Relaxed structures: amorphous Fe54Co34Ta12

A learned potential made each cell by melting and quenching, and DFT then relaxed it at 0 K.

A cell of the glass, with its volume free (34 Co, 54 Fe and 12 Ta atoms), relaxed in r2SCAN:
100
Lattice="10.7237 0 0 0 10.7237 0 0 0 10.7237" pbc="T T T"
Fe 8.004 4.035 0.128
Fe 5.209 8.257 0.071
Fe 1.654 2.963 0.214
Fe 3.486 10.042 0.188
Ta 6.593 10.592 0.298
Ta 0.759 9.409 0.538
Co 0.107 6.779 0.606
Ta 5.616 2.978 0.714
Fe 10.364 4.265 0.741
Co 4.65 5.672 0.682
Fe 10.499 1.557 1.136
Fe 8.059 1.911 1.114
Ta 1.987 5.334 1.39
Fe 8.61 6.101 1.41
Fe 3.318 7.798 1.529
Fe 2.16 1.093 1.636
Fe 8.982 10.336 1.561
Fe 7.373 8.649 1.767
Co 3.455 3.384 1.882
Fe 4.593 1.037 2.229
Fe 6.571 4.939 2.322
Fe 5.656 7.172 2.274
Fe 9.823 8.158 2.326
Co 5.029 9.445 2.253
Co 9.089 3.717 2.591
Fe 2.661 9.812 2.698
Fe 1.358 7.646 2.894
Co 0.249 10.654 2.912
Fe 6.849 0.271 2.989
Fe 0.822 2.797 2.999
Fe 10.559 5.645 2.963
Co 3.872 5.809 2.97
Fe 9.075 1.439 3.296
Fe 7.004 2.766 3.442
Co 7.89 7.122 3.408
Co 3.271 2.081 3.901
Co 4.884 3.87 3.852
Fe 8.824 9.666 3.967
Fe 2.309 4.394 4.082
Co 8.175 4.991 4.252
Co 5.816 6.168 4.349
Ta 3.606 7.954 4.334
Fe 6.315 8.842 4.284
Co 4.385 10.397 4.457
Fe 1.91 0.421 4.588
Fe 0.692 9.164 4.698
Fe 5.51 1.702 4.966
Fe 10.56 4.346 4.996
Fe 1.482 6.491 5.026
Ta 9.784 7.253 5.121
Fe 10.305 1.232 5.219
Fe 7.69 0.516 5.451
Co 3.845 5.643 5.495
Fe 1.566 2.553 5.635
Fe 8.425 2.867 5.554
Co 7.454 6.823 5.781
Fe 3.845 3.308 6.063
Ta 6.221 4.334 6.183
Co 3.496 1.09 6.315
Co 7.464 8.984 6.328
Fe 9.585 9.861 6.343
Fe 3.016 9.517 6.549
Fe 1.899 4.638 6.645
Fe 8.791 5.193 6.639
Co 5.462 10.211 6.647
Ta 5.263 7.485 6.698
Co 0.701 8.477 6.901
Co 6.539 1.727 7.126
Fe 0.145 6.075 7.189
Ta 0.883 0.629 7.332
Fe 10.465 3.387 7.257
Ta 2.625 7.006 7.467
Co 9.084 1.422 7.605
Co 8.994 7.737 7.711
Co 4.09 4.831 7.859
Co 6.939 6.065 8.019
Fe 7.989 3.566 8.135
Fe 7.792 10.351 8.238
Fe 2.278 2.722 8.299
Fe 3.277 0.459 8.515
Fe 4.854 2.566 8.528
Co 4.256 8.877 8.677
Fe 10.281 9.645 8.7
Co 5.487 0.149 8.942
Fe 6.834 8.275 8.948
Co 1.957 9.288 8.884
Co 4.825 6.549 9.19
Co 0.387 7.492 9.186
Ta 1.2 4.939 9.252
Co 6.102 4.432 9.426
Ta 9.109 5.724 9.35
Fe 7.226 1.898 9.51
Fe 10.085 2.759 9.579
Co 1.306 0.808 9.948
Fe 9.257 0.473 10.07
Co 3.563 4.167 10.078
Fe 2.716 7.187 10.102
Fe 8.859 8.439 10.43
Co 3.731 1.671 10.527
Co 6.834 6.458 10.668

A cell of the glass, with its volume free (34 Co, 54 Fe and 12 Ta atoms), relaxed in r2SCAN:
100
Lattice="10.7146 0 0 0 10.7146 0 0 0 10.7146" pbc="T T T"
Co 5.592 1.452 0.203
Fe 1.403 2.479 0.191
Co 0.367 5.061 0.221
Fe 4.875 5.579 0.34
Fe 2.431 8.962 0.323
Co 7.078 8.084 0.427
Fe 4.187 3.268 0.598
Co 9.547 7.269 0.6
Co 8.967 9.871 0.561
Co 2.545 4.849 0.944
Co 0.716 0.047 1.076
Fe 3.043 0.878 1.054
Fe 7.434 5.894 1.083
Co 9.829 1.762 1.244
Co 1.157 7.079 1.24
Fe 8.797 3.896 1.31
Fe 4.715 9.764 1.388
Co 7.563 1.654 1.781
Co 3.443 7.193 1.821
Fe 6.224 3.726 1.913
Fe 0.36 3.682 2.08
Fe 10.698 8.825 2.123
Fe 6.921 10.075 2.067
Fe 2.669 3 2.469
Co 8.409 8.088 2.498
Ta 5.069 1.434 2.704
Ta 5.889 7.526 2.713
Fe 4.437 5.063 2.782
Ta 2.589 9.624 2.809
Ta 9.907 5.985 2.858
Fe 0.832 1.424 3.039
Fe 1.962 5.395 3.11
Ta 9.291 10.71 3.148
Co 7.41 5.216 3.272
Ta 9.035 3.025 3.782
Fe 1.326 7.609 3.776
Co 2.996 1.06 3.9
Fe 5.102 9.829 4.078
Co 7.105 0.828 4.194
Fe 6.303 3.19 4.232
Fe 3.74 7.552 4.242
Fe 7.511 9.2 4.361
Fe 0.893 3.582 4.461
Fe 9.821 8.261 4.586
Fe 0.732 10.087 4.649
Ta 3.664 3.513 4.79
Co 5.444 5.622 4.907
Fe 7.895 6.778 4.882
Co 2.582 5.843 5.25
Co 10.398 1.491 5.419
Fe 4.847 1.174 5.597
Co 7.864 4.578 5.601
Fe 5.87 8.036 5.595
Co 2.927 9.85 5.553
Ta 0.007 5.856 5.657
Fe 1.951 1.507 5.828
Co 7.718 2.071 5.999
Co 1.56 8.067 6.04
Fe 9.289 10.257 6.008
Fe 6.888 10.418 6.374
Fe 5.848 3.477 6.529
Co 9.899 3.542 6.459
Co 1.755 4.07 6.65
Co 3.924 7.447 6.637
Co 8.101 8.23 6.685
Fe 4.012 5.013 6.949
Co 4.77 9.762 6.869
Fe 6.329 5.955 7.068
Fe 3.675 2.68 7.292
Fe 10.381 8.215 7.389
Fe 0.655 10.377 7.417
Fe 8.798 6.096 7.477
Fe 3.166 0.417 7.643
Fe 9.172 1.415 7.697
Fe 1.958 6.336 7.663
Ta 7.911 3.714 8.137
Ta 1.107 2.198 8.188
Ta 6.011 1.245 8.281
Fe 0.096 4.622 8.372
Ta 6.221 8.532 8.384
Co 2.837 8.602 8.501
Fe 8.637 9.977 8.556
Fe 4.46 6.466 8.72
Fe 5.172 3.943 8.912
Co 2.716 4.374 9.169
Co 8.608 7.765 9.239
Fe 0.235 6.835 9.31
Fe 6.751 6.009 9.437
Fe 3.53 1.906 9.532
Fe 1.88 0.102 9.657
Fe 4.304 10.242 9.707
Fe 10.311 0.718 9.757
Co 0.121 9.106 9.831
Co 9.797 3.049 9.867
Co 8.046 1.392 10.035
Fe 8.965 5.338 9.966
Fe 2.574 6.658 10.118
Co 6.683 10.191 10.267
Fe 6.979 3.562 10.455
Fe 4.778 7.942 10.569

A cell of the glass, with its volume free (34 Co, 54 Fe and 12 Ta atoms), relaxed in r2SCAN:
100
Lattice="10.7235 0 0 0 10.7235 0 0 0 10.7235" pbc="T T T"
Fe 3.089 4.474 0.007
Fe 10.621 6.743 0.008
Co 0.368 0.551 0.145
Co 4.415 2.395 0.087
Fe 2.636 0.732 0.587
Ta 9.01 2.507 0.769
Co 5.1 0.079 0.866
Fe 4.413 6.491 0.915
Fe 8.78 5.373 0.953
Co 0.733 4.714 1.242
Co 2.141 7.108 1.201
Fe 0.72 8.961 1.22
Ta 8.671 8.196 1.345
Co 7.451 0.176 1.443
Fe 6.273 2.102 1.55
Fe 5.915 8.712 1.689
Fe 3.438 9.346 1.668
Fe 9.785 0.09 1.915
Fe 2.376 3.012 2.027
Co 4.713 3.939 1.986
Fe 6.461 6.358 1.992
Co 0.255 2.192 2.384
Fe 7.273 4.044 2.415
Fe 3.98 1.403 2.63
Fe 2.921 5.43 2.577
Co 1.51 0.025 2.684
Fe 10.692 6.541 2.696
Fe 9.649 4.087 2.864
Co 5.86 0.037 3.294
Fe 4.242 7.614 3.296
Fe 8.275 1.739 3.411
Fe 1.942 8.146 3.352
Fe 10.364 8.948 3.407
Co 8.16 9.922 3.351
Fe 8.198 5.987 3.452
Co 1.159 4.401 3.741
Fe 5.907 2.637 3.8
Fe 3.394 10.174 4.036
Ta 5.476 5.298 4.094
Ta 6.673 8.162 4.122
Co 10.304 0.634 4.219
Co 3.594 3.606 4.354
Ta 1.879 1.78 4.676
Fe 9.028 7.673 4.839
Fe 10.356 2.943 4.887
Fe 3.011 6.092 4.856
Fe 7.916 3.708 4.957
Fe 4.436 1.326 5.087
Fe 9.806 5.311 5.054
Fe 1.097 9.822 5.148
Fe 6.901 0.85 5.396
Ta 0.751 7.099 5.467
Fe 8.889 10.09 5.506
Fe 3.061 8.5 5.627
Co 5.133 9.786 5.724
Fe 7.202 5.981 5.757
Co 5.047 7.37 5.888
Fe 1.533 4.52 6.049
Fe 5.762 3.32 6.078
Co 9.146 1.619 6.259
Co 7.412 8.569 6.544
Co 2.789 0.266 6.671
Fe 3.325 2.938 6.69
Co 4.376 5.11 6.661
Fe 0.124 0.232 7.027
Fe 9.962 8.639 6.985
Co 8.905 6.597 7.105
Ta 9.615 4.081 7.303
Fe 2.767 6.654 7.252
Ta 5.163 1.157 7.505
Co 7.464 2.337 7.529
Co 0.992 2.468 7.488
Co 1.531 8.788 7.53
Co 7.014 4.647 7.7
Fe 8.315 10.584 7.931
Fe 3.817 8.898 7.965
Ta 6.135 6.973 8.116
Co 6.059 9.617 8.074
Fe 0.248 6.498 8.188
Fe 2.139 4.488 8.418
Fe 4.922 3.707 8.58
Co 1.611 0.4 8.858
Fe 9.897 1.65 8.937
Fe 8.353 8.264 8.911
Fe 3.049 2.169 8.972
Fe 8.545 5.912 9.341
Co 4.264 5.953 9.265
Co 8.325 3.576 9.435
Ta 10.608 9.199 9.388
Co 4.251 0.041 9.481
Fe 2.198 6.997 9.609
Fe 10.673 4.414 9.723
Ta 6.838 1.43 9.802
Co 2.326 9.275 10.123
Fe 4.532 8.408 10.222
Fe 6.754 9.477 10.244
Co 8.841 10.566 10.39
Co 1.32 2.676 10.507
Co 6.668 7.054 10.538
Ta 6.292 4.454 10.612

A cell of the glass, with its volume free (34 Co, 54 Fe and 12 Ta atoms), relaxed in r2SCAN:
100
Lattice="10.7323 0 0 0 10.7323 0 0 0 10.7323" pbc="T T T"
Fe 2.946 0.469 0.145
Fe 0.242 3.494 0.11
Co 9.536 7.529 0.092
Co 5.107 10.059 0.099
Co 8.508 4.408 0.252
Fe 7 0.684 0.403
Co 4.266 3.729 0.799
Fe 9.006 2.179 0.855
Fe 0.114 5.757 0.927
Fe 1.268 9.62 0.912
Fe 6.557 2.957 1.052
Fe 2.092 7.125 1.08
Fe 5.375 7.857 1.05
Ta 9.403 10.265 1.105
Co 6.355 5.362 1.428
Co 0.719 1.6 1.577
Co 4.998 1.22 1.682
Fe 7.881 7.817 1.815
Co 1.821 4.081 1.932
Fe 3.932 5.831 2.067
Fe 2.924 1.968 2.246
Co 8.87 5.79 2.171
Fe 10.579 8.077 2.168
Fe 3.703 10.006 2.343
Ta 6.578 9.807 2.366
Fe 10.228 3.766 2.55
Fe 7.255 1.468 2.812
Fe 7.829 3.747 3.024
Co 9.67 1.277 3.085
Co 2.432 8.074 3.105
Ta 5.141 3.524 3.258
Co 1.461 10.516 3.272
Co 4.918 7.994 3.406
Ta 0.845 6.091 3.48
Fe 9.133 9.624 3.459
Ta 6.594 6.066 3.797
Fe 9.008 7.361 3.972
Ta 1.061 2.144 4.192
Co 2.777 4.016 4.173
Co 3.726 6.109 4.322
Fe 5.377 10.703 4.438
Fe 3.645 1.491 4.488
Fe 9.237 5.067 4.524
Fe 0.489 8.789 4.582
Co 7.978 0.397 4.672
Fe 6.789 8.612 4.833
Fe 9.205 2.728 4.901
Fe 3.471 9.2 4.903
Fe 6.407 2.172 5.14
Co 10.259 0.235 5.415
Fe 0.84 4.503 5.556
Fe 2.013 7.17 5.632
Fe 4.757 4.006 5.831
Fe 7.24 4.307 5.842
Fe 10.314 6.799 5.857
Fe 8.919 8.867 5.885
Co 7.866 6.555 6.135
Ta 4.944 7.075 6.18
Ta 1.99 0.067 6.268
Fe 2.641 2.82 6.36
Co 6.847 10.487 6.426
Co 3.023 5.246 6.649
Fe 0.226 2.34 6.688
Fe 4.86 9.505 6.816
Ta 4.674 1.359 6.981
Fe 9.664 4.552 6.956
Ta 8.246 1.877 7.147
Fe 0.28 8.831 7.196
Co 0.913 6.285 7.631
Fe 7.018 8.169 7.609
Fe 2.762 8.47 7.56
Fe 6.02 3.197 7.733
Co 8.581 9.932 7.844
Co 10.599 0.484 7.942
Fe 5.631 5.677 8.058
Fe 9.258 7.275 8.197
Ta 1.349 3.965 8.331
Fe 7.902 4.662 8.399
Fe 2.351 1.502 8.499
Fe 3.237 6.406 8.626
Fe 6.369 0.022 8.76
Co 3.923 3.921 8.849
Co 3.877 10.376 8.761
Co 9.711 2.898 8.975
Fe 5.177 8.196 9.042
Co 1.609 9.923 9.08
Co 10.109 5.401 9.425
Fe 7.385 2.472 9.547
Fe 10.12 9.381 9.548
Co 8.813 0.674 9.589
Fe 1.004 7.517 9.601
Co 4.876 1.827 9.898
Fe 5.995 4.329 9.974
Co 0.459 1.113 10.109
Ta 7.274 6.652 10.092
Co 7.434 9.18 10.301
Fe 3.246 8.612 10.378
Co 4.545 6.085 10.49
Co 2.451 2.695 10.569
Fe 2.308 5.1 10.556
